Relaxed point defects in TlBrCl (Fmm2)

Each is one defect in a periodic cell, named by the atoms that it adds and removes. Nearby atoms may have rearranged, and its site needn't be the most stable one. Unless it was free, the lattice is the bulk crystal's, which may come from another functional.

Cl in place of one Tl atom (Br16Cl17Tl15, charge -2), loosely relaxed in r2SCAN+rVV10:
48
Lattice="9.5718 0 8.3366 -9.5718 0 8.3366 0 -10.4011 8.3366" pbc="T T T"
Cl -3.175 -0.006 2.848
Tl -0.244 -0.084 3.921
Tl 4.83 -0.078 4.32
Br 0.053 -2.939 5.684
Cl -2.931 -5.266 6.868
Cl 2.934 -5.171 6.926
Tl -0.023 -5.221 8.139
Tl -4.799 -0.023 8.294
Tl 0.1 -0.022 8.41
Tl 4.995 -0.034 8.399
Tl -4.837 -5.261 8.504
Tl 4.869 -5.222 8.499
Br 0.032 -8.203 9.642
Br 0.023 -2.229 9.715
Br -4.77 -3.036 9.776
Br 4.87 -3.049 9.867
Cl 2.758 -0.015 10.94
Cl 1.908 -5.326 10.967
Cl -2.882 -0.22 11.026
Cl 2.903 -10.242 11.072
Cl -1.968 -4.988 11.084
Tl 4.794 -5.225 12.548
Tl -4.821 -5.307 12.556
Tl 0.01 -5.166 12.554
Tl 4.361 -0.017 12.849
Br 4.982 -8.249 13.944
Br -0.07 -7.382 13.864
Br -5.228 -2.273 13.903
Br 5.157 -2.27 13.941
Br -4.374 -8.185 13.963
Br 0.193 -3.036 13.963
Cl -7.216 -10.373 14.62
Cl -2.183 -0.524 14.797
Cl -1.843 -10.392 15.197
Cl 2.86 -5.385 15.228
Cl -2.837 -5.172 15.203
Cl 2.042 -10.17 15.256
Cl 8.481 -9.495 16.401
Tl 0.014 -5.239 16.619
Br -0.224 -8.264 18.11
Br -4.951 -7.433 18.117
Br 5.102 -7.428 18.175
Br -0.039 -2.586 18.532
Cl 2.113 -5.515 19.131
Cl -2.082 -5.536 19.244
Tl 0.035 -4.648 20.359
Tl -0.031 -10.05 21.068
Br 0.091 -6.842 21.96
